Relaxed point defects in Hf2Ta4C5 (C2/m)

Each is one defect in a periodic cell, named by the atoms that it adds and removes. Nearby atoms may have rearranged, and its site needn't be the most stable one. Unless it was free, the lattice is the bulk crystal's, which may come from another functional.

Cu in place of one Hf atom (C30CuHf11Ta24), relaxed in r2SCAN:
66
Lattice="3.5952 0 -10.3709 10.032 -4.8031 -5.1299 -20.0641 0 10.2597" pbc="T T T"
Ta 8.094 -3.114 -11.656
Hf 10.941 -4.801 -11.644
C 6.335 -3.157 -10.354
Hf 1.741 -4.801 -9.052
Ta 1.881 -1.648 -9.074
Hf 7.216 -4.801 -9.007
Ta 4.583 -3.066 -9.04
C -0.032 -4.801 -7.797
C 5.441 -4.801 -7.762
C 2.708 -3.147 -7.786
C 5.461 -1.655 -7.758
C -0.035 -1.636 -7.796
Hf -1.829 -4.801 -6.545
Hf 3.669 -4.801 -6.511
Ta 0.819 -3.103 -6.522
Ta 6.308 -3.124 -6.457
Ta -1.938 -1.685 -6.526
Ta 3.558 -1.661 -6.505
Hf 9.165 -4.801 -6.437
C -0.947 -3.166 -5.208
C 4.552 -3.164 -5.169
C -3.697 -1.642 -5.224
C 1.805 -1.628 -5.188
Hf -0.071 -4.801 -3.878
Ta -8.151 -3.151 -3.944
Ta -2.718 -3.113 -3.892
Ta 2.79 -3.108 -3.86
Ta -5.449 -1.733 -3.911
Ta 0.04 -1.679 -3.88
Hf 5.431 -4.801 -3.818
Cu -5.488 -4.801 -3.703
C -10.067 -3.163 -2.666
C -7.324 -1.652 -2.657
C -7.329 -4.801 -2.649
C -1.865 -4.801 -2.635
C 3.638 -4.801 -2.579
C 0.905 -3.156 -2.597
C -4.571 -3.143 -2.628
C -1.849 -1.646 -2.618
C 3.648 -1.642 -2.572
Hf -3.656 -4.801 -1.381
Ta -6.474 -3.138 -1.375
Ta -9.213 -1.696 -1.392
Hf 1.862 -4.801 -1.328
Ta -1.012 -3.137 -1.346
Ta -3.724 -1.675 -1.327
Ta 1.723 -1.688 -1.289
C -8.227 -3.171 -0.058
C -10.98 -1.633 -0.078
C -2.737 -3.167 -0.021
C -5.48 -1.635 -0.039
C 0.011 -1.644 -0.018
Ta -9.992 -3.119 1.25
Ta -12.75 -1.686 1.238
Hf -7.35 -4.801 1.291
Ta -4.487 -3.11 1.283
Ta -7.242 -1.691 1.27
C -11.881 -3.153 2.512
C -9.127 -1.643 2.533
C -9.127 -4.801 2.561
C -6.384 -3.157 2.557
Ta -8.309 -3.111 3.841
Ta -11.044 -1.662 3.784
C -10.021 -3.154 5.112
C -12.769 -1.631 5.108
Ta -14.519 -1.689 6.413

Cu in place of one Ta atom (C30CuHf12Ta23), relaxed in r2SCAN:
66
Lattice="3.5952 0 -10.3709 10.032 -4.8031 -5.1299 -20.0641 0 10.2597" pbc="T T T"
Hf 10.957 -4.797 -11.658
Ta 8.083 -3.114 -11.649
C 3.601 -1.623 -10.371
C 6.332 -3.173 -10.345
Ta 1.852 -1.69 -9.068
Ta 4.597 -3.103 -9.02
C -0.043 -4.798 -7.791
C 2.711 -3.163 -7.783
C -0.038 -1.634 -7.81
C 5.444 -1.617 -7.751
C 5.467 -4.738 -7.716
Ta -1.895 -1.68 -6.559
Hf -1.833 -4.794 -6.543
Hf 3.681 -4.798 -6.519
Ta 0.824 -3.112 -6.514
Ta 3.566 -1.681 -6.495
Ta 6.313 -3.082 -6.445
C -3.661 -1.643 -5.251
C -0.95 -3.169 -5.207
C 4.546 -3.161 -5.162
C 1.804 -1.626 -5.184
Cu -5.449 -1.756 -3.974
Hf -5.546 -4.755 -3.903
Ta -8.165 -3.098 -3.916
Ta -2.726 -3.1 -3.918
Ta 2.797 -3.115 -3.862
Ta 0.039 -1.696 -3.888
Hf -8.279 -0.011 -3.897
Hf -2.846 -0.016 -3.874
Hf 5.432 -4.792 -3.832
C -7.325 -4.784 -2.651
C -10.082 -3.153 -2.656
C 3.647 -4.8 -2.576
C -4.569 -3.191 -2.594
C 0.9 -3.163 -2.59
C -7.379 -1.635 -2.615
C -1.858 -1.643 -2.628
C 3.642 -1.642 -2.569
C 0.899 -0.005 -2.596
Ta -6.475 -3.087 -1.392
Ta -3.761 -1.695 -1.401
Hf -0.892 -0.031 -1.366
Ta -0.991 -3.136 -1.332
Ta -9.258 -1.689 -1.348
Ta 1.75 -1.687 -1.306
C -8.23 -3.169 -0.057
C -10.989 -1.63 -0.065
C -2.738 -3.163 -0.021
C -5.483 -1.629 -0.047
Ta -12.733 -1.691 1.249
Hf -7.351 -4.8 1.277
Ta -9.985 -3.117 1.267
Ta -4.487 -3.109 1.277
Ta -7.24 -1.686 1.273
Hf -10.092 -0.001 1.27
C -11.877 -3.165 2.526
C -11.874 -0.002 2.521
C -6.377 -3.154 2.552
C -9.13 -1.637 2.555
Ta -11.001 -1.72 3.826
Hf -13.637 -0.008 3.786
Hf -8.159 -0.02 3.829
Ta -8.276 -3.105 3.854
C -10.058 -3.189 5.102
C -12.75 -1.62 5.132
Ta -14.526 -1.674 6.425

Cu in place of one C atom (C29CuHf12Ta24), relaxed in r2SCAN:
66
Lattice="3.5952 0 -10.3709 10.032 -4.8031 -5.1299 -20.0641 0 10.2597" pbc="T T T"
Ta 8.094 -3.108 -11.653
C 6.342 -3.18 -10.353
Ta 1.806 -1.791 -9.135
Ta 4.576 -3.121 -9.046
C 2.696 -3.187 -7.778
C -0.054 -1.661 -7.79
C 5.447 -1.661 -7.767
Cu 2.696 0 -7.778
Ta 0.817 -3.121 -6.51
Ta 6.313 -3.126 -6.479
Ta -1.938 -1.695 -6.523
Ta 3.587 -1.791 -6.421
Hf 0.757 0 -6.405
C -0.949 -3.18 -5.204
C 1.794 -1.651 -5.169
C -3.69 -1.623 -5.223
C 4.558 -3.2 -5.149
Ta -8.226 -3.012 -4.005
Ta -2.701 -3.108 -3.904
Ta -5.456 -1.682 -3.916
Ta 0.038 -1.697 -3.871
Hf -8.306 0 -3.92
Hf -2.804 0 -3.888
Ta 2.781 -3.133 -3.846
C -10.086 -3.142 -2.66
C -10.088 0 -2.662
C 0.899 -3.169 -2.593
C -4.585 -3.142 -2.637
C -7.336 -1.616 -2.648
C -1.839 -1.644 -2.613
C 3.637 -1.644 -2.572
C -4.583 0 -2.634
C 0.899 0 -2.593
Ta -9.215 -1.682 -1.381
Hf -11.867 0 -1.408
Hf -6.365 0 -1.377
Ta -0.984 -3.133 -1.339
Ta -6.445 -3.012 -1.291
Ta -3.719 -1.677 -1.349
Ta 1.76 -1.697 -1.314
Hf -0.885 0 -1.323
C -10.982 -1.623 -0.074
C -8.238 -3.152 -0.039
C -2.76 -3.2 -0.037
C 0.004 -1.651 -0.016
C -5.474 -1.603 -0.019
Hf -15.428 0 1.109
Ta -12.733 -1.695 1.226
Ta -9.994 -3.106 1.259
Ta -4.515 -3.126 1.293
Ta -7.251 -1.67 1.283
Hf -10.099 0 1.264
Hf -4.573 0 1.317
C -11.871 -3.159 2.517
C -9.133 -1.634 2.537
C -11.884 0 2.513
C -6.395 -3.159 2.558
C -6.382 0 2.561
Ta -8.272 -3.106 3.815
Ta -11.016 -1.67 3.791
Hf -13.693 0 3.757
Hf -8.167 0 3.81
C -10.028 -3.152 5.114
C -12.792 -1.603 5.093
Ta -14.547 -1.677 6.423
Hf -17.381 0 6.397
